Relaxed surfaces of MoSiN3H (R3m)

Miller indices refer to the conventional cell with roughly a = 2.9 Å, c = 23.2 Å. A slab's termination, or an adsorbate's site, needn't be the most stable one. Unless it was free, the lattice is the bulk crystal's, which may come from another functional.

A (0001) slab (2 H, 2 Mo, 6 N and 2 Si atoms), relaxed in r2SCAN+D4 with the first 4 atoms held:
12
Lattice="2.8942 0 0 -1.4471 2.5065 0 0 0 28.2149" pbc="T T F"
Si 0 0 12.468
N 0 1.671 13.002
H 0 1.671 15.213
N 0 1.671 16.228
H 0 0 7.285
N 0 0 8.296
Mo 1.447 0.835 9.509
N 0 0 10.746
Mo 0 0 17.441
N 0 1.671 18.674
Si 0 1.671 20.407
N 1.447 0.835 20.9

A (11-20) slab (8 H, 8 Mo, 24 N and 8 Si atoms), relaxed in r2SCAN+D4:
48
Lattice="5.0129 0 0 1.671 7.9233 0 0 0 24.7097" pbc="T T F"
N 4.835 1.284 7.099
N 1.54 6.666 7.292
N 1.643 3.567 7.376
H 1.532 5.644 7.421
Mo 5.1 7.889 7.353
Si 5.201 2.845 7.525
Mo 0.857 0.014 8.645
N 2.496 1.254 8.709
Si 2.504 3.005 8.69
N 4.18 3.502 8.774
H 4.213 5.701 8.773
N 4.159 6.718 8.756
N 5.023 1.255 10.147
H 1.689 5.738 10.133
N 1.684 6.755 10.141
Mo 3.336 0.027 10.176
Si 5.04 2.979 10.21
N 1.697 3.491 10.211
Mo 0.842 0.024 11.615
N 2.518 1.255 11.636
Si 2.529 2.973 11.628
N 4.199 3.497 11.642
H 4.195 5.724 11.625
N 4.183 6.74 11.636
Mo 3.349 0.024 13.095
N 5.025 1.255 13.073
Si 5.036 2.973 13.082
N 1.692 3.497 13.068
H 1.688 5.724 13.084
N 1.677 6.74 13.073
Mo 0.829 0.027 14.534
Si 2.533 2.979 14.5
N 4.203 3.491 14.499
N 2.517 1.255 14.563
H 4.196 5.738 14.577
N 4.191 6.755 14.568
N 1.674 3.502 15.936
H 1.707 5.701 15.936
N 5.003 1.254 16.001
Si 5.011 3.005 16.02
N 1.653 6.718 15.954
Mo 3.364 0.014 16.065
Si 2.695 2.845 17.185
N 4.15 3.567 17.334
H 4.039 5.644 17.289
N 4.046 6.666 17.417
Mo 2.593 7.889 17.357
N 2.329 1.284 17.611

A (1 0 -1 10) slab (7 H, 7 Mo, 21 N and 7 Si atoms), relaxed in r2SCAN+D4 with the first 18 atoms held:
42
Lattice="2.8942 0 0 0 11.5144 0 0 0 28.6858" pbc="T T F"
N 1.447 0.993 12.036
N 0 4.5 11.98
Mo 1.447 3.039 12.306
Si 1.447 7.495 12.464
N 0 8.469 12.652
H 1.447 0.295 12.772
N 1.447 6.319 13.705
N 0 2.812 13.761
Mo 0 4.858 14.031
Si 0 9.314 14.189
N 1.447 10.287 14.377
H 0 2.113 14.497
N 0 8.137 15.43
N 1.447 4.63 15.485
Mo 1.447 6.677 15.756
Si 1.447 11.133 15.914
N 0 0.592 16.102
H 1.447 3.932 16.222
Si 0 2.024 7.186
N 1.447 2.995 7.524
N 0 0.772 8.45
Mo 1.447 10.911 8.916
Si 1.447 3.865 9.014
N 0 4.815 9.234
N 1.447 2.656 10.264
N 0 10.632 10.337
Mo 0 1.202 10.577
Si 0 5.69 10.735
N 1.447 6.654 10.935
H 0 9.977 11.123
N 0 6.451 17.213
N 1.447 9.931 17.164
Mo 0 8.503 17.49
Si 0 1.659 17.589
N 1.447 2.497 17.606
H 0 5.711 17.908
N 0 0.301 18.769
N 1.447 8.368 18.95
Mo 1.447 10.5 19.21
H 1.447 7.732 19.739
N 0 10.144 20.568
H 0 9.268 21.087

A (0 1 -1 11) slab (7 H, 7 Mo, 21 N and 7 Si atoms), relaxed in r2SCAN+D4 with the first 21 atoms held:
42
Lattice="2.8942 0 0 1.4471 12.1343 0 0 0 29.2713" pbc="T T F"
Mo 2.894 0.23 11.704
N 2.894 5.037 12.161
H 1.447 8.38 12.2
Si 2.894 3.423 12.849
N 1.447 9.042 12.968
N 1.447 0.409 13.19
Mo 2.894 10.466 13.341
N 1.447 3.139 13.798
H 2.894 6.481 13.837
Si 1.447 1.525 14.485
N 2.894 7.144 14.605
N 1.447 10.645 14.827
Mo 1.447 8.568 14.977
N 2.894 1.241 15.435
H 1.447 4.583 15.473
Si 1.447 11.761 16.122
N 1.447 5.246 16.242
N 2.894 8.746 16.464
Mo 2.894 6.67 16.614
H 2.894 2.685 17.11
N 2.894 11.476 17.071
H 1.447 1.951 7.297
N 1.447 2.669 8.013
Mo 2.894 4.047 8.472
H 2.894 0.079 8.917
N 2.894 0.739 9.685
N 1.447 4.31 9.895
Mo 1.447 2.166 10.064
H 2.894 10.261 10.577
Si 1.447 5.512 11.223
N 2.894 10.941 11.326
N 2.894 2.304 11.543
N 2.894 3.379 17.844
Si 2.894 9.885 17.787
N 1.447 6.824 18.072
Mo 1.447 4.679 18.343
N 1.447 9.565 18.666
Si 1.447 7.979 19.42
N 2.894 5.032 19.654
N 2.894 7.708 20.28
Si 2.894 6.102 21.097
N 1.447 5.839 21.87
